Relaxed structures from a DFT study of an O vacancy near the interface of Al2O3 on Si(001)

They can include metastable forms and reference structures, such as a clean host or a free molecule. Learned potentials proposed many of the starting structures, and made any amorphous part.

A periodic cell (Al54H4O92Si104, charge +2), relaxed in r2SCAN:
254
Lattice="10.8885 0 0 0 10.8885 0 0.0498 0.3116 31.9149" pbc="T T T"
O 4.104 7.111 0.052
Si 8.414 2.567 0.529
Si 0.271 5.379 0.488
Si 5.172 5.952 0.528
Si 6.085 10.431 0.456
Si 2.635 3.255 0.605
Si 3.118 8.294 0.631
Si 7.808 8.772 0.615
Si 10.743 0.426 0.658
Si 6.904 1.348 1.823
Si 9.647 4.154 1.827
Si 1.458 7.011 1.761
Si 6.869 6.997 1.823
Si 1.472 1.61 1.879
Si 4.366 9.71 1.946
Si 9.543 9.706 1.878
Si 4.133 4.392 1.959
Si 5.543 2.858 3.115
Si 8.276 5.601 3.117
Si 0.084 8.328 3.149
Si 2.893 0.203 3.167
Si 8.245 0.152 3.331
Si 0.066 2.873 3.299
Si 2.738 5.694 3.291
Si 5.582 8.296 3.338
Si 6.901 4.239 4.498
Si 9.604 6.973 4.535
Si 1.466 9.714 4.503
Si 4.19 1.565 4.569
Si 1.419 4.278 4.623
Si 4.146 6.992 4.646
Si 9.607 1.521 4.654
Si 6.913 9.665 4.684
Si 0.111 0.146 5.934
Si 2.806 2.902 5.939
Si 8.228 2.913 5.947
Si 5.533 5.585 5.912
Si 2.784 8.373 5.949
Si 5.521 0.183 5.963
Si 0.054 5.636 5.955
Si 8.28 8.301 5.982
Si 1.445 1.527 7.304
Si 6.881 1.546 7.327
Si 4.169 4.253 7.295
Si 9.588 4.27 7.316
Si 6.878 6.947 7.309
Si 1.428 6.998 7.314
Si 4.142 9.713 7.32
Si 9.638 9.69 7.311
Si 2.782 0.169 8.686
Si 8.263 0.166 8.664
Si 0.063 2.886 8.66
Si 5.504 2.906 8.674
Si 2.807 5.617 8.652
Si 8.233 5.611 8.689
Si 0.077 8.348 8.69
Si 5.511 8.331 8.66
Si 4.148 1.532 10.021
Si 1.434 4.252 10.011
Si 6.869 4.254 10.043
Si 4.156 6.969 10.04
Si 9.582 7.005 10.033
Si 6.888 9.693 10.02
Si 9.596 1.534 10.058
Si 1.413 9.706 10.065
Si 0.062 5.634 11.344
Si 0.046 0.168 11.45
Si 5.543 0.198 11.359
Si 2.773 2.863 11.378
Si 8.192 2.877 11.412
Si 5.552 5.637 11.413
Si 2.778 8.326 11.391
Si 8.215 8.338 11.428
Si 4.2 4.196 12.676
Si 9.546 4.314 12.68
Si 1.393 6.968 12.748
Si 4.19 9.708 12.666
Si 1.422 1.529 12.803
Si 6.853 1.511 12.829
Si 9.524 9.717 12.821
Si 6.888 6.991 12.852
Si 10.841 2.956 14.026
Si 2.842 5.549 13.954
Si 10.881 8.318 14.127
Si 5.495 8.435 14.124
Si 2.872 10.999 14.079
Si 5.494 2.9 14.174
Si 8.269 5.59 14.202
Si 8.152 0.159 14.271
Si 1.445 4.245 15.287
Si 4.124 6.954 15.291
Si 1.443 9.661 15.386
Si 9.518 1.659 15.509
Si 4.115 1.526 15.554
Si 6.879 4.215 15.58
Si 9.553 7.017 15.623
Si 6.73 9.721 15.725
Si 0.515 0.648 16.383
Si 2.174 2.376 16.525
Si 0.428 5.829 16.634
Si 5.696 5.911 16.668
Si 2.619 8.087 16.66
Si 7.925 8.138 17.025
Si 5.583 0.509 17.122
Si 8.034 2.718 17.074
O 1.501 6.97 17.343
O 6.803 6.95 17.367
O 6.986 1.413 17.56
H 0.22 0.416 17.84
H 4.909 5.34 17.781
O 3.562 8.704 17.81
O 0.179 5.02 18.036
O 2.172 2.486 18.198
O 8.47 8.81 18.379
O 8.479 3.258 18.522
O 5.169 0.499 18.794
Al 1.602 0.977 19.128
Al 0.839 3.768 19.165
O 1.528 10.152 19.349
Al 7.02 0.876 19.431
O 2.275 4.872 19.407
Al 1.04 6.273 19.386
Al 3.652 8.367 19.482
O 8.774 0.558 19.637
O 0.31 2.137 19.639
O 5.288 7.564 19.806
O 5.271 4.726 19.899
O 7.924 5.515 19.872
O 10.635 7.393 19.873
O 2.214 7.532 20.047
Al 8.633 9.529 19.976
Al 6.285 6.12 20.135
Al 7.862 3.718 20.174
O 6.691 2.345 20.34
Al 3.674 4.887 20.333
O 10.882 4.956 20.41
Al 0.836 8.875 20.366
O 6.914 10.144 20.374
Al 4.312 0.409 20.453
O 2.772 1.272 20.571
Al 9.864 1.523 20.591
Al 9.285 6.446 20.636
O 4.193 9.58 20.639
O 10.145 9.65 20.885
Al 5.847 8.84 20.952
O 8.186 7.971 21.051
O 9.237 3.069 21.266
O 5.278 0.884 21.862
O 10.898 0.898 21.891
Al 1.657 1.604 21.921
O 6.211 6.457 21.88
O 1.453 3.357 21.974
O 3.529 5.272 22.036
Al 6.138 2.457 22.137
O 7.082 3.991 22.108
Al 10.602 4.375 22.093
O 1.409 9.282 22.144
O 9.171 5.634 22.276
Al 10.645 9.996 22.576
O 6.005 9.157 22.673
Al 4.744 6.353 22.808
Al 8.383 8.263 22.814
Al 6.675 10.855 22.817
O 7.537 1.577 22.938
Al 2.206 4.557 23.003
Al 8.474 3.083 23.085
Al 7.305 5.523 23.145
O 0.808 5.586 23.055
O 8.29 10.039 23.147
O 3.954 7.806 23.241
O 10.115 8.252 23.218
Al 2.458 8.685 23.391
O 1.838 1.114 23.576
O 10.21 3.058 23.583
O 5.311 2.744 23.831
Al 0.088 6.917 24.004
O 7.681 7.146 23.976
O 5.536 5.482 24.069
Al 0.19 1.654 24.21
Al 4.992 9.165 24.223
O 10.466 10.858 24.23
O 2.951 3.941 24.431
O 8.049 4.308 24.366
O 3.3 9.858 24.448
O 5.847 10.82 24.462
O 1.522 7.818 24.615
Al 4.72 4.146 24.756
Al 8.831 10.553 24.792
Al 5.163 1.425 25.01
Al 2.334 0.354 25.152
O 10.288 6.11 25.387
O 3.534 1.54 25.598
O 5.625 8.25 25.629
Al 8.886 5.078 25.675
Al 7.327 7.687 25.654
O 8.361 9.167 25.746
O 0.99 1.878 25.796
O 8.544 0.955 25.924
Al 2.325 3.109 26.011
Al 1.938 8.295 26.3
O 1.517 10.106 26.374
O 5.886 2.072 26.505
O 4.47 4.355 26.511
O 1.825 4.878 26.515
O 7.71 6.119 26.461
O 9.881 4.256 26.913
O 3.406 7.354 26.858
Al 0.308 5.658 26.993
Al 7.383 1.425 27.104
Al 3.306 5.594 27.208
O 0.711 7.454 27.216
Al 5.113 8.059 27.433
Al 8.192 9.646 27.481
Al 0.445 10.92 27.639
O 2.892 2.797 27.683
Al 4.733 2.836 27.696
O 7.163 8.246 27.713
O 9.952 9.737 27.878
Al 9.675 2.972 28.058
O 7.083 10.9 28.108
O 7.959 2.649 28.196
Al 7.549 6.565 28.206
O 5.596 6.499 28.292
O 4.677 9.431 28.344
O 10.548 1.477 28.388
Al 10.606 8.142 28.511
O 9.334 6.967 28.624
O 4.485 1.333 28.825
O 0.52 5.344 28.816
Al 2.737 1.601 28.945
O 1.813 10.993 28.852
O 5.587 3.766 28.973
O 3.253 5.239 29.029
Al 5.478 10.742 29.091
O 7.941 5.193 29.291
Al 7.254 3.611 29.544
Al 4.984 5.366 29.478
Al 9.744 5.454 29.646
O 9.958 3.54 29.722
Al 1.76 4.506 29.726
O 1.646 2.691 29.922
O 0.608 8.603 29.854
Al 10.851 2.024 30.168
Al 1.466 9.968 30.299
O 5.836 10.873 30.789
O 0.448 0.405 31.017
O 5.598 5.529 31.059
H 8.281 8.707 31.145
O 7.561 3.144 31.152
O 10.262 6.083 31.181
H 3.531 2.983 31.442
O 2.723 9.629 31.385
O 1.626 4.694 31.624
O 9.805 1.944 31.85

A periodic cell (Al54H4O92Si104), relaxed in r2SCAN:
254
Lattice="10.8885 0 0 0 10.8885 0 0.0498 0.3116 31.9149" pbc="T T T"
O 1.436 4.24 0.041
O 4.03 7.093 0.105
Si 8.363 2.58 0.543
Si 0.226 5.295 0.527
Si 5.103 5.921 0.529
Si 6.003 10.429 0.484
Si 7.734 8.762 0.634
Si 10.693 0.445 0.676
Si 2.554 3.189 0.692
Si 3.038 8.254 0.713
Si 6.862 1.337 1.835
Si 1.377 6.962 1.804
Si 6.801 6.974 1.837
Si 9.556 4.165 1.875
Si 9.491 9.698 1.876
Si 1.427 1.551 1.957
Si 4.1 4.34 1.976
Si 4.31 9.681 1.994
Si 5.511 2.84 3.147
Si 2.839 0.156 3.23
Si 8.2 5.592 3.162
Si 0.031 8.316 3.17
Si 8.203 0.138 3.342
Si 10.891 2.857 3.321
Si 2.704 5.661 3.306
Si 5.54 8.272 3.369
Si 6.851 4.217 4.542
Si 1.415 9.675 4.548
Si 4.153 1.539 4.596
Si 1.38 4.249 4.64
Si 9.555 6.959 4.56
Si 9.562 1.501 4.68
Si 4.103 6.96 4.669
Si 6.879 9.644 4.704
Si 5.489 5.562 5.947
Si 0.07 0.127 5.962
Si 5.488 0.16 5.987
Si 2.768 2.877 5.965
Si 8.19 2.892 5.978
Si 0.019 5.615 5.971
Si 2.746 8.339 5.979
Si 8.244 8.285 6.012
Si 1.412 1.5 7.331
Si 4.131 4.228 7.324
Si 9.558 4.246 7.339
Si 6.846 6.923 7.335
Si 1.397 6.967 7.34
Si 4.112 9.685 7.342
Si 9.607 9.668 7.341
Si 6.849 1.521 7.353
Si 2.755 0.142 8.709
Si 8.236 0.147 8.689
Si 0.033 2.863 8.685
Si 5.477 2.884 8.698
Si 2.777 5.593 8.68
Si 8.207 5.59 8.714
Si 0.056 8.325 8.712
Si 5.483 8.306 8.685
Si 4.122 1.51 10.039
Si 1.403 4.231 10.03
Si 6.868 9.667 10.038
Si 9.572 1.506 10.087
Si 6.849 4.227 10.069
Si 4.136 6.94 10.067
Si 9.568 6.981 10.053
Si 1.397 9.675 10.095
Si 5.523 0.174 11.367
Si 2.744 2.849 11.386
Si 8.178 2.857 11.442
Si 0.045 5.612 11.373
Si 5.537 5.609 11.443
Si 2.763 8.291 11.424
Si 8.213 8.32 11.439
Si 0.03 0.138 11.476
Si 4.16 4.176 12.696
Si 9.54 4.29 12.715
Si 4.185 9.681 12.678
Si 1.404 1.519 12.809
Si 6.831 1.482 12.838
Si 1.382 6.93 12.787
Si 6.906 6.963 12.857
Si 9.524 9.678 12.856
Si 2.822 5.517 14.016
Si 10.843 2.939 14.063
Si 5.53 8.413 14.108
Si 2.854 10.99 14.06
Si 5.447 2.859 14.168
Si 8.275 5.572 14.238
Si 10.879 8.271 14.176
Si 8.153 0.147 14.278
Si 4.15 6.965 15.274
Si 1.442 4.187 15.372
Si 1.438 9.675 15.372
Si 9.499 1.656 15.53
Si 6.822 4.195 15.539
Si 4.097 1.468 15.561
Si 9.603 6.938 15.704
Si 6.772 9.679 15.715
Si 0.458 0.599 16.426
Si 2.156 2.278 16.578
Si 2.676 8.142 16.622
Si 5.689 5.902 16.663
Si 0.53 5.801 16.775
Si 7.946 2.727 17.041
Si 7.975 8.105 17.037
Si 5.591 0.42 17.085
O 1.575 7.024 17.165
O 6.853 6.911 17.285
O 6.96 1.378 17.507
H 4.921 5.363 17.805
O 3.595 8.721 17.807
H 0.149 0.303 17.854
O 2.2 2.35 18.239
O 0.475 5.032 18.222
O 8.5 8.76 18.416
O 8.258 3.348 18.477
O 5.2 0.354 18.725
Al 1.63 0.856 19.307
Al 1.094 3.614 19.27
O 1.523 10.031 19.304
Al 7.017 0.884 19.402
Al 3.735 8.257 19.463
O 8.776 0.611 19.603
O 5.43 7.6 19.598
O 0.349 2.046 19.69
O 2.531 4.638 19.654
Al 1.185 6.028 19.778
O 5.421 4.626 19.879
O 7.891 5.622 19.855
Al 8.642 9.647 19.949
Al 6.213 6.122 20.044
O 2.255 7.464 20.017
Al 7.592 3.78 20.139
O 10.694 7.193 20.095
O 6.562 2.277 20.329
Al 0.862 8.771 20.355
O 6.893 10.184 20.355
Al 4.446 11.08 20.408
O 2.935 1.085 20.498
Al 9.827 1.609 20.626
O 0.278 4.662 20.582
Al 3.921 4.217 20.657
Al 9.101 6.645 20.681
O 4.294 9.389 20.711
O 10.178 9.629 20.804
Al 6.036 8.688 20.983
O 9.038 3.13 21.149
O 8.074 8.126 21.093
O 6.109 6.628 21.787
O 5.164 0.779 21.943
O 3.464 5.401 22.041
O 10.604 0.936 22.05
Al 2.972 1.957 22.063
Al 5.849 2.515 22.07
O 6.922 4.061 22.064
Al 10.419 4.479 22.139
O 1.389 9.198 22.107
O 9.067 5.709 22.218
O 1.584 3.108 22.384
Al 10.669 10.037 22.514
O 6.211 9.149 22.747
Al 4.662 6.446 22.757
O 7.344 1.68 22.922
Al 8.221 8.455 22.898
Al 6.667 10.935 22.919
Al 8.338 3.115 22.961
Al 2.17 4.647 22.994
O 0.724 5.624 23.042
Al 7.234 5.582 23.104
O 10.003 8.304 23.175
O 2.222 0.912 23.299
O 3.983 7.942 23.261
O 8.357 10.229 23.263
Al 0.499 1.859 23.44
O 10.095 3.193 23.406
Al 2.433 8.755 23.407
O 5.219 2.744 23.924
O 5.51 5.575 24.004
Al 10.91 7.001 23.954
O 7.663 7.157 23.96
O 10.809 10.768 24.244
O 7.972 4.344 24.304
Al 4.979 9.176 24.275
O 2.976 4.164 24.465
O 5.723 10.836 24.498
O 1.473 7.835 24.58
Al 4.741 4.225 24.716
O 3.201 9.753 24.712
Al 9.178 10.481 24.837
Al 2.12 0.439 25.051
Al 5.047 1.429 25.071
O 1.032 2.067 25.256
O 10.261 6.157 25.359
Al 8.877 5.064 25.596
O 5.715 8.295 25.645
O 3.427 1.569 25.693
Al 7.406 7.687 25.651
O 8.57 9.05 25.699
Al 2.305 3.15 25.856
O 8.58 0.62 26.169
Al 2.007 8.448 26.2
O 7.725 6.099 26.443
O 1.445 10.226 26.439
O 5.876 2.034 26.528
O 4.509 4.358 26.493
O 1.845 4.905 26.591
O 9.877 4.227 26.815
O 3.475 7.441 26.757
Al 0.279 5.755 26.927
Al 7.358 1.379 27.143
Al 3.396 5.709 27.067
O 0.804 7.529 27.186
Al 5.189 8.115 27.415
Al 8.237 9.759 27.358
O 2.745 2.889 27.724
Al 4.737 2.872 27.671
O 7.257 8.293 27.672
Al 0.42 10.863 27.745
Al 9.672 2.976 27.99
O 9.942 9.73 27.962
O 7.959 2.65 28.159
Al 7.617 6.592 28.17
O 7.051 10.898 28.187
O 10.625 1.524 28.328
O 5.661 6.549 28.265
O 4.686 9.429 28.378
O 9.438 6.892 28.53
Al 10.645 8.138 28.488
O 0.511 5.24 28.695
O 4.442 1.359 28.763
Al 1.907 4.204 28.842
O 3.324 5.283 28.846
Al 2.712 1.547 28.944
O 1.808 10.945 28.935
O 5.608 3.779 28.952
Al 5.462 10.759 29.108
O 7.961 5.226 29.291
Al 5.008 5.402 29.416
Al 7.29 3.634 29.523
Al 9.81 5.412 29.621
O 9.899 3.513 29.678
O 1.649 2.705 29.877
O 0.567 8.588 29.891
Al 10.858 2.083 30.175
Al 1.408 9.948 30.377
O 5.716 10.92 30.828
O 0.4 0.439 31.028
O 5.531 5.557 31.034
O 7.534 3.157 31.147
O 10.279 6.017 31.174
H 8.202 8.694 31.164
H 3.416 2.874 31.526
O 2.628 9.622 31.501
O 9.786 1.991 31.881

A periodic cell (Al54H4O92Si104, charge +2), relaxed in r2SCAN:
254
Lattice="10.8885 0 0 0 10.8885 0 0.0498 0.3116 31.9149" pbc="T T T"
O 4.058 7.071 0.083
Si 8.387 2.561 0.546
Si 0.259 5.286 0.5
Si 5.132 5.908 0.528
Si 6.033 10.431 0.467
Si 7.751 8.755 0.623
Si 10.711 0.419 0.683
Si 2.578 3.187 0.672
Si 3.074 8.237 0.699
Si 6.878 1.329 1.834
Si 1.398 6.956 1.784
Si 6.822 6.969 1.83
Si 1.447 1.547 1.94
Si 9.585 4.159 1.854
Si 9.501 9.684 1.879
Si 4.115 4.335 1.97
Si 4.333 9.679 1.973
Si 5.522 2.832 3.141
Si 8.222 5.583 3.147
Si 2.856 0.149 3.214
Si 0.046 8.302 3.159
Si 8.214 0.128 3.342
Si 0.019 2.85 3.307
Si 2.716 5.656 3.295
Si 5.554 8.27 3.358
Si 6.863 4.215 4.529
Si 1.425 9.671 4.534
Si 4.161 1.534 4.587
Si 1.388 4.248 4.629
Si 9.566 6.953 4.551
Si 9.571 1.501 4.67
Si 4.11 6.962 4.657
Si 6.885 9.64 4.7
Si 0.075 0.124 5.949
Si 5.495 5.562 5.932
Si 5.492 0.158 5.981
Si 2.773 2.875 5.952
Si 8.196 2.89 5.968
Si 0.025 5.611 5.962
Si 2.749 8.336 5.971
Si 8.249 8.281 6.003
Si 1.412 1.502 7.317
Si 6.848 1.524 7.345
Si 4.132 4.23 7.31
Si 9.559 4.248 7.33
Si 6.843 6.924 7.324
Si 1.393 6.968 7.334
Si 4.109 9.688 7.334
Si 9.606 9.673 7.329
Si 2.75 0.147 8.698
Si 8.232 0.15 8.681
Si 0.032 2.864 8.674
Si 5.471 2.886 8.688
Si 2.775 5.591 8.671
Si 8.203 5.592 8.702
Si 0.046 8.329 8.704
Si 5.478 8.308 8.675
Si 4.112 1.515 10.033
Si 1.401 4.228 10.024
Si 9.549 6.99 10.046
Si 6.855 9.674 10.028
Si 9.566 1.516 10.077
Si 6.837 4.236 10.055
Si 4.123 6.947 10.058
Si 1.386 9.685 10.08
Si 0.037 5.62 11.348
Si 5.506 0.176 11.362
Si 2.738 2.846 11.394
Si 8.163 2.866 11.427
Si 5.523 5.618 11.43
Si 2.745 8.303 11.411
Si 8.184 8.328 11.438
Si 0.022 0.149 11.464
Si 4.157 4.187 12.692
Si 9.523 4.314 12.686
Si 4.158 9.692 12.678
Si 1.393 1.512 12.822
Si 6.815 1.49 12.823
Si 1.36 6.943 12.768
Si 9.506 9.693 12.834
Si 6.857 6.985 12.861
Si 10.819 2.96 14.03
Si 2.811 5.542 13.991
Si 5.455 8.415 14.139
Si 2.839 10.969 14.098
Si 5.448 2.871 14.164
Si 8.261 5.609 14.205
Si 10.848 8.284 14.155
Si 8.134 0.153 14.258
Si 1.417 4.23 15.321
Si 4.077 6.961 15.339
Si 1.407 9.623 15.407
Si 9.478 1.672 15.492
Si 6.843 4.227 15.506
Si 4.082 1.497 15.567
Si 9.536 7.006 15.694
Si 6.739 9.696 15.704
Si 0.452 0.619 16.346
Si 2.118 2.324 16.519
Si 5.673 5.881 16.645
Si 0.401 5.785 16.71
Si 2.581 8.089 16.741
Si 7.981 2.782 17.008
Si 5.62 0.471 17.053
Si 7.88 8.14 17.085
O 1.478 6.943 17.442
O 6.789 6.908 17.369
O 6.945 1.475 17.506
H 4.914 5.237 17.732
H 0.124 0.397 17.802
O 3.544 8.767 17.851
O 0.159 4.964 18.108
O 2.039 2.361 18.179
O 8.336 3.348 18.471
O 8.326 8.849 18.488
O 5.303 0.366 18.768
Al 1.452 0.826 19.114
Al 0.93 3.62 19.218
O 1.412 9.96 19.215
O 2.342 4.701 19.314
Al 6.982 1.056 19.382
Al 1.129 6.12 19.373
Al 3.876 8.354 19.475
O 8.687 0.631 19.626
O 0.242 2.029 19.683
O 5.604 7.842 19.651
O 5.199 5.032 19.862
O 7.967 5.659 19.853
Al 6.33 6.288 20.042
O 2.76 7.068 19.97
O 10.825 7.343 20.023
Al 8.55 9.703 20.02
Al 7.777 3.834 20.115
Al 3.584 5.42 20.224
Al 4.337 0.344 20.309
O 2.722 1.003 20.336
O 6.551 2.471 20.291
Al 0.691 8.961 20.405
O 0.197 4.815 20.481
Al 9.799 1.566 20.678
Al 9.234 6.658 20.663
O 4.293 9.545 20.766
O 6.861 10.433 20.814
O 10.084 9.751 20.875
O 8.15 8.149 21.098
Al 6.011 8.796 21.12
O 9.105 3.148 21.174
O 4.628 1.427 21.759
O 6.185 6.699 21.818
Al 2.783 1.708 21.963
O 1.952 3.218 21.968
O 6.991 4.129 22.042
O 3.544 5.469 22.026
O 10.519 0.943 22.146
Al 5.981 2.613 22.069
Al 10.507 4.522 22.101
O 1.368 9.245 22.089
O 9.148 5.754 22.217
Al 10.578 10.041 22.623
O 7.398 1.668 22.774
Al 4.738 6.496 22.785
Al 6.929 10.853 22.82
Al 2.281 4.616 22.907
Al 8.313 8.373 22.919
O 6.312 9.107 22.855
Al 8.434 3.13 22.958
O 0.823 5.586 23.02
Al 7.286 5.601 23.126
O 4.029 8.005 23.21
O 10.089 8.253 23.183
O 2.036 0.94 23.332
O 8.522 10.168 23.271
O 10.23 3.207 23.385
Al 2.467 8.803 23.38
Al 0.336 1.684 23.677
O 5.322 2.856 23.841
O 5.56 5.614 24.028
Al 0.121 6.948 23.962
O 7.737 7.142 24.02
O 8.05 4.332 24.277
Al 5.023 9.248 24.266
O 10.765 10.799 24.333
O 5.769 10.946 24.27
O 3.011 4.118 24.4
O 1.541 7.863 24.568
O 3.279 9.869 24.592
Al 4.757 4.266 24.718
Al 9.139 10.543 24.938
Al 5.127 1.509 24.968
Al 2.216 0.454 25.102
O 10.305 6.129 25.342
O 1.056 2.038 25.366
O 3.503 1.627 25.604
Al 8.909 5.06 25.606
Al 7.389 7.696 25.69
O 5.715 8.352 25.654
O 8.465 9.157 25.782
Al 2.333 3.188 25.865
O 8.607 0.939 25.959
Al 1.991 8.389 26.245
O 7.732 6.085 26.431
O 1.512 10.187 26.431
O 5.897 2.049 26.474
O 4.499 4.347 26.478
O 1.882 4.93 26.505
O 9.895 4.203 26.811
O 3.475 7.431 26.767
Al 0.309 5.694 26.925
Al 7.389 1.399 27.083
Al 3.406 5.692 27.108
O 0.79 7.484 27.181
Al 5.167 8.085 27.433
Al 8.218 9.631 27.521
Al 4.745 2.849 27.649
O 2.75 2.886 27.729
O 7.23 8.207 27.726
Al 0.459 10.82 27.758
O 9.956 9.687 27.946
Al 9.685 2.923 27.974
O 7.089 10.884 28.104
O 7.965 2.622 28.166
O 5.618 6.483 28.225
Al 7.608 6.509 28.179
O 10.625 1.463 28.326
O 4.716 9.42 28.377
O 9.436 6.849 28.518
Al 10.657 8.079 28.507
O 4.46 1.332 28.709
O 0.546 5.202 28.68
Al 2.73 1.522 28.942
O 5.605 3.748 28.94
O 3.316 5.254 28.875
O 1.841 10.912 28.926
Al 1.916 4.167 28.969
Al 5.484 10.757 29.097
O 7.969 5.171 29.287
Al 5.007 5.364 29.436
Al 7.283 3.587 29.532
Al 9.823 5.36 29.616
O 9.935 3.477 29.653
O 1.659 2.636 29.899
O 0.604 8.571 29.868
Al 10.852 2.031 30.19
Al 1.437 9.926 30.386
O 5.778 10.939 30.795
O 0.408 0.392 31.026
O 5.571 5.538 31.03
O 7.558 3.121 31.144
O 10.311 6.003 31.14
H 8.223 8.69 31.149
H 3.455 2.881 31.508
O 2.684 9.599 31.469
O 9.806 1.963 31.865
O 1.522 4.549 31.889
